Relaxed surfaces of HfTi3O8 (P-1)

Miller indices refer to the conventional cell with roughly a = 4.9 Å, b = 5.2 Å, c = 9.9 Å, alpha = 92.0°, beta = 91.1°, gamma = 99.2°. A slab's termination, or an adsorbate's site, needn't be the most stable one. Unless it was free, the lattice is the bulk crystal's, which may come from another functional.

A (010) slab (6 Hf, 48 O and 18 Ti atoms), relaxed in r2SCAN:
72
Lattice="4.8906 0 0 0.1702 9.8519 0 0 0 29.9417" pbc="T T F"
O 4.491 0.594 7.521
O 4.378 5.743 7.546
O 1.616 3.256 7.622
O 1.985 8.093 7.687
Hf 3.22 1.908 8.278
Ti 3.288 6.841 8.435
Ti 0.618 4.436 8.489
Ti 0.861 9.246 8.496
O 1.845 0.798 9.087
O 1.874 5.755 9.076
O 3.991 3.492 9.195
O 4.273 8.249 9.252
O 4.012 1.217 10.162
O 4.056 5.988 10.176
O 1.204 3.759 10.311
O 1.488 8.749 10.364
Ti 2.561 5.044 10.806
Ti 2.544 0.229 10.94
Ti 4.835 2.653 11.151
Hf 4.989 7.522 11.201
O 1.46 1.474 11.702
O 3.364 3.652 11.844
O 1.682 6.284 11.775
O 3.512 8.671 12
O 3.867 1.23 12.704
O 3.99 6.283 12.827
O 0.744 3.626 12.934
O 1.017 8.467 13.003
Hf 2.409 2.418 13.466
Ti 2.565 7.299 13.54
Ti 4.84 9.705 13.813
Ti 4.715 4.878 13.895
O 1.106 1.154 14.332
O 1.266 6.141 14.339
O 3.185 3.961 14.578
O 3.339 8.724 14.587
O 3.304 1.602 15.354
O 3.457 6.365 15.363
O 0.486 4.184 15.603
O 0.646 9.172 15.61
Ti 1.927 5.447 16.047
Ti 1.803 0.62 16.128
Ti 4.078 3.026 16.402
Hf 4.234 7.907 16.476
O 0.735 1.858 16.939
O 1.008 6.699 17.007
O 2.653 4.043 17.115
O 2.776 9.095 17.238
O 3.13 1.654 17.942
O 3.279 6.674 18.097
O 0.07 4.041 18.167
O 0.292 8.851 18.24
Hf 1.654 2.804 18.741
Ti 1.808 7.673 18.791
Ti 3.928 0.244 19.002
Ti 4.082 5.281 19.136
O 0.264 1.576 19.577
O 0.548 6.567 19.631
O 2.587 4.337 19.766
O 2.63 9.108 19.779
O 2.37 2.076 20.689
O 2.652 6.833 20.747
O 4.769 4.571 20.866
O 4.798 9.528 20.855
Ti 0.891 1.08 21.446
Ti 3.354 3.485 21.506
Ti 1.134 5.889 21.452
Hf 3.423 8.418 21.664
O 4.658 2.233 22.254
O 0.136 7.069 22.319
O 2.264 4.582 22.395
O 2.152 9.731 22.421

A (01-1) slab (6 Hf, 48 O and 18 Ti atoms), relaxed in r2SCAN:
72
Lattice="4.8906 0 0 0.9974 10.9849 0 0 0 29.1707" pbc="T T F"
O 2.391 8.426 7.539
O 2.338 5.593 8.084
Ti 3.325 7.106 8.318
O 5.435 10.672 8.309
O 3.595 2.469 8.605
O 4.703 5.514 8.571
Ti 3.447 4.21 8.94
Ti 1.462 9.307 8.928
O 4.895 7.933 9.234
Hf 3.225 0.7 9.594
O 2.993 10.038 9.75
O 1.407 1.752 9.908
O 2.457 7.529 9.961
Hf 0.952 6.07 10.154
O 2.338 4.579 10.339
O 4.659 4.143 10.787
O 5.319 9.846 10.826
Ti 3.905 8.56 11.06
Ti 0.639 2.433 11.298
O 3.959 1.28 11.39
O 4.402 6.704 11.489
Ti 3.296 4.66 12.111
O 1.817 5.997 12.209
O 2.658 9.277 12.257
O 2.019 3.309 12.379
O 1.32 0.985 12.481
Ti 1.13 10.547 12.494
O 4.985 8.562 12.983
O 4.271 3.079 13.144
Ti 0.708 6.712 13.449
Ti 2.821 1.861 13.469
O 3.534 0.066 13.709
O 4.069 5.469 13.743
Hf 3.459 9.09 14.253
O 2.144 7.587 14.402
O 1.854 10.402 14.394
O 1.722 2.547 14.776
O 1.432 5.362 14.768
Hf 5.008 3.859 14.918
O 4.399 7.479 15.427
O 3.936 1.898 15.462
Ti 4.649 0.103 15.702
Ti 2.869 6.237 15.721
O 4.196 9.87 16.027
O 3.482 4.387 16.188
O 1.259 0.979 16.69
Ti 2.447 2.402 16.677
O 1.557 9.64 16.791
O 0.919 3.672 16.914
O 1.759 6.952 16.962
Ti 5.171 8.289 17.06
O 4.065 6.245 17.682
O 3.511 0.684 17.781
Ti 2.938 10.516 17.873
Ti 4.562 4.389 18.111
O 3.148 3.103 18.345
O 3.808 8.806 18.384
O 1.239 8.37 18.832
Hf 2.624 6.879 19.016
O 1.12 5.42 19.209
O 1.172 0.212 19.263
O 0.583 2.91 19.42
Hf 4.245 1.264 19.576
O 3.572 5.016 19.937
Ti 2.115 3.642 20.242
Ti 5.02 8.739 20.231
O 3.764 7.435 20.6
O 4.872 10.479 20.566
O 3.033 2.277 20.861
Ti 5.142 5.843 20.853
O 1.238 7.356 21.087
O 1.185 4.523 21.631

A (11-2) slab (8 Hf, 64 O and 24 Ti atoms), relaxed in r2SCAN:
96
Lattice="7.6572 0 0 0.3281 11.6498 0 0 0 25.5398" pbc="T T F"
O 1.066 9.418 7.318
O 3.394 6.613 7.45
O 4.699 3.616 7.455
O 7.475 0.387 7.668
O 4.558 0.865 7.727
O 0.7 6.471 7.798
O 1.991 3.654 8.148
O 5.917 9.635 8.088
O 5.76 6.94 8.204
Ti 5.481 4.965 8.347
Ti 1.59 10.767 8.319
O 2.077 1.073 8.398
Ti 3.549 2.347 8.352
Hf 7.398 8.251 8.373
Ti 2.094 5.674 8.475
Ti 6.127 11.485 8.479
Hf 0.411 2.26 8.645
Ti 4.061 7.903 8.582
O 3.23 9.718 8.897
O 6.942 4.068 9.009
O 6.423 1.441 9.565
O 4.145 5.033 9.56
O 2.651 7.227 9.605
O 0.429 10.322 9.684
O 3.776 2.363 10.207
O 7.696 7.72 10.265
O 5.269 11.318 10.303
O 1.283 5.335 10.453
O 4.94 8.255 10.482
O 0.936 2.578 10.594
Hf 3.866 10.023 10.888
O 2.42 11.559 11.067
Ti 5.656 1.256 11.218
Ti 7.6 4.26 11.155
O 6.191 5.643 11.219
Ti 1.794 7.056 11.326
Ti 2.383 1.685 11.529
O 5.94 3.127 11.503
Hf 4.37 4.437 11.46
Ti 6.343 7.488 11.522
O 2.066 8.979 11.491
Ti 0.704 10.317 11.619
O 7.059 0.375 12.025
O 3.325 6.236 12.079
O 6.905 9.343 12.24
O 2.829 3.525 12.353
O 4.119 1.105 12.541
O 0.446 6.938 12.632
O 4.241 9.923 12.908
O 0.239 4.107 12.999
O 1.53 1.687 13.186
O 5.438 7.518 13.3
O 4.957 4.837 13.515
O 1.362 10.626 13.461
Ti 3.983 6.545 13.921
O 6.076 2.085 14.037
Ti 1.976 3.527 14.011
O 2.62 7.883 14.048
Ti 6.001 9.373 14.018
Hf 7.646 0.775 14.08
Ti 2.892 9.805 14.214
Ti 6.36 3.956 14.322
O 6.152 11.218 14.321
Ti 4.416 0.952 14.385
O 2.267 5.302 14.472
Hf 0.821 6.839 14.652
O 3.423 2.634 14.946
O 7.404 8.607 15.058
O 3.404 11.527 15.087
O 7.074 5.544 15.237
O 0.582 2.848 15.333
O 4.648 9.142 15.275
O 4.258 6.54 15.856
O 2.036 9.634 15.934
O 0.213 0.179 15.979
O 5.593 3.771 15.975
O 5.074 1.144 16.531
O 1.456 7.143 16.643
Hf 3.948 2.952 16.895
Ti 0.626 8.958 16.958
O 2.282 4.139 17.142
Ti 6.217 5.376 17.061
Ti 2.592 11.187 17.065
Ti 6.535 0.246 17.193
Ti 0.809 2.865 17.188
Ti 3.097 6.095 17.221
Hf 4.946 8.611 17.167
O 6.584 9.921 17.335
O 2.367 1.557 17.392
O 6.427 7.227 17.452
O 3.987 10.391 17.742
O 7.457 4.347 17.813
O 4.54 4.824 17.872
O 7.317 1.596 18.085
O 1.292 10.249 18.09
O 3.62 7.444 18.221

A (-112) slab (8 Hf, 64 O and 24 Ti atoms), relaxed in r2SCAN:
96
Lattice="6.5154 0 0 -0.7003 12.4747 0 0 0 26.3636" pbc="T T F"
O 4.339 11.384 7.391
O 1.527 5.138 7.506
O 6.348 2.903 7.896
O 4.069 6.068 7.868
O 2.965 8.882 7.894
O 0.646 12.143 7.873
O 3.536 0.816 8.41
O 2.955 3.138 8.407
Ti -0.019 5.038 8.422
Ti 2.775 11.431 8.388
Hf 1.485 1.594 8.533
O -0.204 6.91 8.457
O 5.744 9.349 8.454
Ti 4.31 7.749 8.621
Ti 5.644 11.196 8.653
Ti 2.864 5.012 8.826
Hf 1.158 8.461 8.832
Ti 4.776 2.345 8.868
O 6.131 0.969 9.406
O 4.925 4.188 9.473
O 2.527 7.093 9.535
O 1.479 10.358 9.508
O 3.962 11.145 9.748
O 1.073 4.715 9.857
O 1.813 1.437 10.474
O 4.686 7.652 10.51
O 4.378 2.06 10.815
O 0.71 8.347 10.879
O -0.384 11.41 10.894
O 3.114 5.224 10.959
Ti -0.006 1.244 11.339
Ti 2.924 7.428 11.429
Ti 0.96 10.214 11.529
O 0.071 3.064 11.611
Hf 4.616 3.987 11.598
O 2.891 9.253 11.626
O 5.991 5.533 11.744
O 2.259 11.739 11.714
Ti 1.354 4.626 11.773
Hf 4.232 10.846 11.756
Ti 3.046 1.071 11.968
Ti 5.941 7.361 12.001
O 5.661 9.52 12.433
O 5.142 0.324 12.456
O 2.706 3.335 12.451
O 1.559 6.482 12.467
O 1.246 0.912 12.745
O 4.176 7.095 12.865
O 1.224 10.072 13.499
O 4.855 3.781 13.619
O 3.394 1.357 13.912
O 0.958 4.369 13.908
O -0.261 7.647 13.931
O 3.841 10.685 13.896
Ti 3.054 3.621 14.396
Ti -0.541 9.806 14.363
Ti 4.747 0.066 14.591
O 3.141 5.428 14.649
Hf 1.168 6.321 14.607
O -0.591 11.634 14.62
O 2.509 7.914 14.738
Hf 1.485 0.705 14.765
O 6.029 1.628 14.752
Ti 4.44 6.953 14.835
Ti 2.476 9.739 14.934
Ti 6.106 3.448 15.025
O 2.286 11.943 15.404
O 1.722 2.632 15.548
O 5.784 5.757 15.47
O 4.69 8.82 15.484
O 4.287 3.256 15.889
O 0.714 9.515 15.853
O 4.327 12.452 16.507
O 1.438 6.022 16.616
O 2.873 10.074 16.829
O 1.176 0.504 16.891
O 3.921 6.809 16.855
O -0.031 3.724 16.957
Ti 1.325 2.347 17.495
Hf 4.242 8.706 17.531
Ti 2.536 12.155 17.537
Ti -0.244 5.971 17.711
Ti 1.09 9.418 17.743
Hf 4.616 3.098 17.831
O -0.344 7.818 17.909
O 5.604 10.257 17.907
Ti 5.419 12.129 17.941
O 3.145 1.554 17.956
O 2.564 3.876 17.954
Ti 2.625 5.736 17.975
O 6.268 1.789 18.468
O 4.754 5.024 18.491
O 2.435 8.285 18.47
O 1.331 11.099 18.495
O 3.873 12.029 18.857
O 1.061 5.783 18.973
